Relaxed structures from a DFT study of CF4 adsorbed on fluorinated monoclinic ZrO2(-111), with 18.0 F per nm²

They can include metastable forms and reference structures, such as a clean host or a free molecule. Learned potentials proposed many of the starting structures, and made any amorphous part.

A slab (CF52O48Zr36), relaxed in r2SCAN+rVV10 with the first 48 atoms held:
137
Lattice="11.9703 0 0 -4.9808 11.1149 0 0 0 28" pbc="T T F"
F 9.416 1.998 5.005
F 3.769 5.708 5.004
F -1.879 9.416 5
F 6.556 1.361 5.582
F 0.907 5.067 5.582
F 7.224 8.771 5.582
F 2.499 2.95 5.812
F 8.819 6.657 5.812
F 3.168 10.36 5.813
F -0.054 2.424 5.918
F 6.268 6.127 5.92
F 0.618 9.832 5.919
F 1.662 0.015 6.116
F 7.983 3.722 6.116
F 2.332 7.427 6.116
F 10.669 0.321 6.457
F 5.018 4.027 6.457
F -0.633 7.733 6.457
Zr 9.733 2.516 6.792
Zr 4.082 6.221 6.792
Zr -1.568 9.925 6.79
O 4.276 0.652 6.855
O -1.375 4.358 6.854
O 4.945 8.062 6.856
Zr 6.382 0.217 7.083
Zr 0.731 3.923 7.081
Zr 7.05 7.628 7.082
Zr 3.832 2.529 7.253
Zr -1.818 6.235 7.253
Zr 4.502 9.94 7.253
F 8.421 0.907 7.529
F 2.77 4.612 7.528
F -2.88 8.319 7.529
Zr 0.495 0.382 7.725
Zr 6.815 4.087 7.724
Zr 1.165 7.793 7.724
F 1.828 2.098 7.913
F 8.149 5.802 7.914
F 2.499 9.507 7.915
O 5.924 2.207 7.965
O 0.273 5.912 7.965
O 6.593 9.617 7.966
O -0.662 2.122 8.224
O 5.658 5.827 8.225
O 0.008 9.533 8.225
O 8.57 3.279 8.473
O 2.92 6.984 8.473
O -2.73 10.69 8.473
O 3.851 2.964 9.198
O -1.799 6.671 9.198
O 4.521 10.374 9.203
O 6.659 0.242 9.518
O 1.004 3.945 9.51
O 7.324 7.652 9.514
O 0.223 0.289 9.84
O 6.544 3.992 9.84
O 0.894 7.7 9.839
Zr 5.556 2.02 10.127
Zr -0.093 5.724 10.124
Zr 6.227 9.43 10.129
O 4.252 0.462 10.309
Zr -0.285 2.362 10.337
O -1.4 4.166 10.307
Zr 6.036 6.067 10.337
O 4.922 7.872 10.317
Zr 0.387 9.773 10.338
Zr 8.607 3.541 10.543
Zr 2.955 7.244 10.543
Zr -2.693 10.951 10.544
O 9.72 1.736 10.566
O 4.069 5.441 10.56
O -1.578 9.147 10.566
Zr 2.768 3.884 10.748
Zr -2.88 7.588 10.749
Zr 8.421 0.176 10.757
O 1.778 1.91 11.033
O 8.098 5.612 11.034
O 2.452 9.315 11.037
O 7.321 1.957 11.375
O 1.667 5.662 11.364
O -3.978 9.368 11.367
O 4.476 2.939 11.68
O -1.174 6.636 11.681
O 5.148 10.346 11.694
O -0.255 2.625 12.405
O 6.06 6.312 12.406
O 0.422 10.035 12.404
O 2.668 0.088 12.657
O 8.987 3.789 12.656
O 3.329 7.477 12.656
O 2.4 3.698 12.902
O -3.25 7.393 12.899
O 3.072 11.099 12.913
F 0.182 0.109 12.952
F 6.501 3.801 12.971
F 0.845 7.509 12.967
Zr 1.512 1.822 13.144
Zr 7.829 5.522 13.146
Zr 2.181 9.223 13.146
F 5.544 1.286 13.35
F 6.234 8.672 13.343
F -0.097 4.983 13.359
Zr 4.49 3.369 13.627
Zr -1.158 7.066 13.625
Zr 5.179 10.774 13.638
Zr 7.594 1.974 13.783
Zr 1.945 5.684 13.799
Zr -3.697 9.381 13.797
O 9.699 1.537 14.014
O 4.049 5.248 14.027
O -1.588 8.95 13.998
Zr -1.415 3.383 14.099
Zr 4.908 7.089 14.098
Zr -0.74 10.797 14.103
F 3.296 1.88 14.431
F -2.352 5.575 14.43
F 3.991 9.261 14.396
F 0.34 2.169 14.757
F 6.665 5.892 14.76
F 1.012 9.584 14.756
F 8.391 3.453 14.968
F 2.739 7.176 14.973
F 6.584 10.318 15.029
F -2.876 10.859 14.976
F 5.822 2.955 15.068
F 0.186 6.647 15.065
F 7.37 0.834 15.281
F 1.775 4.528 15.293
F 8.134 8.211 15.287
F 4.575 0.2 15.887
F -1.091 3.891 15.887
F 5.234 7.625 15.884
F 4.561 10.966 16.601
F 2.909 9.607 16.97
C 3.75 10.447 17.543
F 8.072 0.313 18.121
F 4.49 9.812 18.427

A slab (CF52O48Zr36), relaxed in r2SCAN+rVV10 with the first 48 atoms held:
137
Lattice="11.9703 0 0 -4.9808 11.1149 0 0 0 28" pbc="T T F"
F 9.416 1.998 5.005
F 3.769 5.708 5.004
F -1.879 9.416 5
F 6.556 1.361 5.582
F 0.907 5.067 5.582
F 7.224 8.771 5.582
F 2.499 2.95 5.812
F 8.819 6.657 5.812
F 3.168 10.36 5.813
F -0.054 2.424 5.918
F 6.268 6.127 5.92
F 0.618 9.832 5.919
F 1.662 0.015 6.116
F 7.983 3.722 6.116
F 2.332 7.427 6.116
F 10.669 0.321 6.457
F 5.018 4.027 6.457
F -0.633 7.733 6.457
Zr 9.733 2.516 6.792
Zr 4.082 6.221 6.792
Zr -1.568 9.925 6.79
O 4.276 0.652 6.855
O -1.375 4.358 6.854
O 4.945 8.062 6.856
Zr 6.382 0.217 7.083
Zr 0.731 3.923 7.081
Zr 7.05 7.628 7.082
Zr 3.832 2.529 7.253
Zr -1.818 6.235 7.253
Zr 4.502 9.94 7.253
F 8.421 0.907 7.529
F 2.77 4.612 7.528
F -2.88 8.319 7.529
Zr 0.495 0.382 7.725
Zr 6.815 4.087 7.724
Zr 1.165 7.793 7.724
F 1.828 2.098 7.913
F 8.149 5.802 7.914
F 2.499 9.507 7.915
O 5.924 2.207 7.965
O 0.273 5.912 7.965
O 6.593 9.617 7.966
O -0.662 2.122 8.224
O 5.658 5.827 8.225
O 0.008 9.533 8.225
O 8.57 3.279 8.473
O 2.92 6.984 8.473
O -2.73 10.69 8.473
O 3.851 2.964 9.198
O -1.799 6.671 9.198
O 4.521 10.375 9.202
O 6.658 0.241 9.516
O 1.005 3.945 9.511
O 7.324 7.652 9.513
O 0.223 0.289 9.84
O 6.544 3.993 9.84
O 0.894 7.7 9.839
Zr 5.557 2.02 10.127
Zr -0.093 5.724 10.125
Zr 6.226 9.43 10.128
O 4.252 0.462 10.31
Zr -0.284 2.362 10.337
O -1.4 4.166 10.308
Zr 6.036 6.067 10.336
O 4.922 7.872 10.315
Zr 0.387 9.773 10.338
Zr 8.607 3.54 10.543
Zr 2.956 7.243 10.543
Zr -2.693 10.951 10.544
O 9.722 1.736 10.566
O 4.07 5.44 10.561
O -1.578 9.147 10.566
Zr 2.769 3.883 10.749
Zr -2.88 7.589 10.748
Zr 8.421 0.177 10.756
O 1.779 1.908 11.034
O 8.099 5.613 11.033
O 2.452 9.316 11.036
O 7.322 1.957 11.372
O 1.667 5.662 11.364
O -3.979 9.369 11.366
O 4.478 2.938 11.681
O -1.174 6.637 11.681
O 5.146 10.344 11.693
O -0.253 2.625 12.406
O 6.063 6.318 12.405
O 0.42 10.033 12.405
O 2.667 0.083 12.659
O 8.989 3.789 12.658
O 3.328 7.476 12.656
O 2.401 3.696 12.903
O -3.249 7.398 12.899
O 3.071 11.099 12.914
F 0.18 0.107 12.956
F 6.505 3.802 12.971
F 0.846 7.509 12.967
Zr 1.513 1.82 13.145
Zr 7.832 5.525 13.143
Zr 2.18 9.223 13.143
F 6.234 8.679 13.349
F 5.551 1.283 13.355
F -0.096 4.984 13.356
Zr 4.495 3.368 13.627
Zr -1.157 7.066 13.626
Zr 5.173 10.769 13.637
Zr 7.599 1.974 13.793
Zr 1.946 5.682 13.8
Zr -3.696 9.385 13.797
O 9.705 1.533 14.011
O 4.052 5.246 14.021
O -1.587 8.95 14.006
Zr -1.411 3.382 14.1
Zr 4.909 7.088 14.099
Zr -0.738 10.796 14.104
F 3.3 1.877 14.429
F -2.355 5.58 14.429
F 3.983 9.257 14.399
F 0.346 2.174 14.758
F 6.667 5.886 14.758
F 1.021 9.592 14.759
F 8.408 3.447 14.978
F 2.744 7.167 14.975
F 6.573 10.331 15.039
F -2.881 10.863 14.978
F 5.83 2.956 15.068
F 0.19 6.646 15.064
F 7.392 0.842 15.295
F 1.782 4.526 15.294
F 8.127 8.218 15.288
F 4.572 0.2 15.889
F -1.066 3.927 15.874
F 5.241 7.617 15.882
F 4.412 10.64 16.642
F 10.624 1.263 17.014
C 10.112 0.173 17.569
F 6.097 10.505 17.996
F 9.32 0.509 18.565
